Relaxed structures: LaGaO3/Ba0.5Sr0.5TiO3 on Ba0.5Sr0.5TiO3(001)

Each layer is strained to the substrate's lattice, and an alloy is one ordered cell. In a superlattice, the layers' middles were held while the interfaces relaxed.

Bulk LaGaO3, strained in its (001) plane, started from a⁻a⁻c⁺ tilts (LaGaO3), relaxed in r2SCAN:
{"group": "Pnma", "cell": {"a": 5.586, "b": 7.691, "c": 5.586}, "sites": [["Ga", "4a", 0, 0, 0], ["La", "4c", 0.0237, 0.75, 0.4947], ["O", "4c", 0.0114, 0.25, 0.0723], ["O", "8d", 0.2257, 0.0382, 0.7264]]}

Bulk LaGaO3, strained in its (001) plane, started from a⁻a⁻c⁻ tilts (LaGaO3), relaxed in r2SCAN:
{"group": "C2/c", "cell": {"a": 9.486, "b": 5.586, "c": 5.586, "beta": 126.04}, "sites": [["Ga", "4d", 0.25, 0.25, 0.5], ["La", "4e", 0, 0.2558, 0.75], ["O", "4e", 0, 0.1749, 0.25], ["O", "8f", 0.2099, 0.4992, 0.2092]]}

A superlattice of the two layers (5 Ba, 13 Ga, 13 La, 72 O, 6 Sr and 11 Ti atoms), relaxed in r2SCAN:
120
Lattice="5.586 0 0 0 5.586 0 0 0 46.717" pbc="T T T"
Ti 5.55 0.029 0.034
Ga 2.814 2.82 0.016
O 4.294 1.456 0.098
O 4.217 4.224 0.07
Ba 2.792 0.03 1.964
O 2.668 2.797 1.988
Sr 5.571 2.844 2.016
O 0.093 5.563 1.969
O 4.217 1.386 3.907
Ti 2.772 2.874 3.918
O 4.196 4.14 3.911
Ti 0.004 0.085 3.967
O 1.359 1.388 3.985
O 1.368 4.143 3.993
Ba 2.794 0.015 5.928
O 2.811 2.787 5.93
Sr 5.579 2.824 5.939
O 5.565 5.574 5.925
Ti 0 0 7.898
O 1.375 1.418 7.898
O 4.211 1.418 7.899
Ti 2.793 2.793 7.898
O 1.375 4.168 7.898
O 4.211 4.168 7.898
O 0 0 9.873
Ba 2.793 0 9.873
Sr 0 2.793 9.873
O 2.793 2.793 9.873
Ti 0 0 11.847
O 1.375 1.418 11.848
O 4.211 1.418 11.847
Ti 2.793 2.793 11.847
O 1.375 4.168 11.848
O 4.211 4.168 11.847
O 0 0 13.822
Ba 2.793 0 13.822
Sr 0 2.793 13.822
O 2.793 2.793 13.822
Ti 0.044 0.046 15.803
O 1.348 1.395 15.778
O 4.195 1.406 15.833
Ti 2.819 2.836 15.809
O 1.349 4.149 15.772
O 4.179 4.145 15.832
Sr 0.014 2.839 17.742
Ba 2.802 0.025 17.776
O 2.68 2.785 17.781
O 0.071 5.557 17.783
O 4.235 1.388 19.652
O 4.223 4.147 19.662
Ti 5.574 0.084 19.777
Ti 2.836 2.881 19.785
O 1.429 1.34 19.924
O 1.452 4.181 19.925
O 3.047 2.717 21.67
Sr 0.025 2.867 21.73
O 5.301 5.555 21.674
La 2.793 0.107 21.781
O 1.323 1.47 23.397
O 1.573 4.336 23.374
Ga 2.782 2.78 23.637
Ga 0.031 5.56 23.636
O 4.069 1.243 23.863
O 4.317 4.055 23.876
La 5.561 2.65 25.532
La 2.817 5.45 25.548
O 0.384 0.042 25.564
O 2.408 2.854 25.561
O 4.052 1.246 27.182
O 4.342 4.029 27.187
Ga 2.801 2.791 27.482
Ga 5.584 5.58 27.482
O 1.257 1.54 27.765
O 1.547 4.336 27.775
La 2.762 0.136 29.407
O 3.197 2.722 29.408
La 0.033 2.927 29.401
O 5.184 5.52 29.407
O 1.265 1.532 31.041
O 1.528 4.325 31.041
Ga 0 0 31.334
Ga 2.793 2.793 31.334
O 4.058 1.261 31.628
O 4.321 4.054 31.628
O 0.404 0.064 33.257
La 5.556 2.661 33.257
O 2.389 2.857 33.257
La 2.823 5.454 33.257
O 4.058 1.261 34.886
O 4.321 4.054 34.886
Ga 0 0 35.18
Ga 2.793 2.793 35.18
O 1.265 1.532 35.474
O 1.528 4.325 35.474
La 2.763 0.132 37.103
O 3.197 2.729 37.103
La 0.03 2.925 37.103
O 5.182 5.522 37.103
O 1.264 1.531 38.736
O 1.533 4.324 38.733
Ga 2.796 2.786 39.025
Ga 0 5.579 39.022
O 4.057 1.251 39.322
O 4.328 4.043 39.321
O 0.399 0.055 40.944
La 2.826 5.431 40.949
La 5.559 2.64 40.956
O 2.403 2.857 40.95
O 4.025 1.209 42.606
O 4.365 4.009 42.621
Ga 2.782 2.773 42.874
Ga 0.02 5.567 42.859
O 1.23 1.558 43.142
O 1.574 4.357 43.15
La 2.796 0.072 44.797
O 3.138 2.733 44.783
La 0.004 2.857 44.832
O 5.279 5.569 44.782
O 1.432 1.371 46.492
O 1.391 4.195 46.484
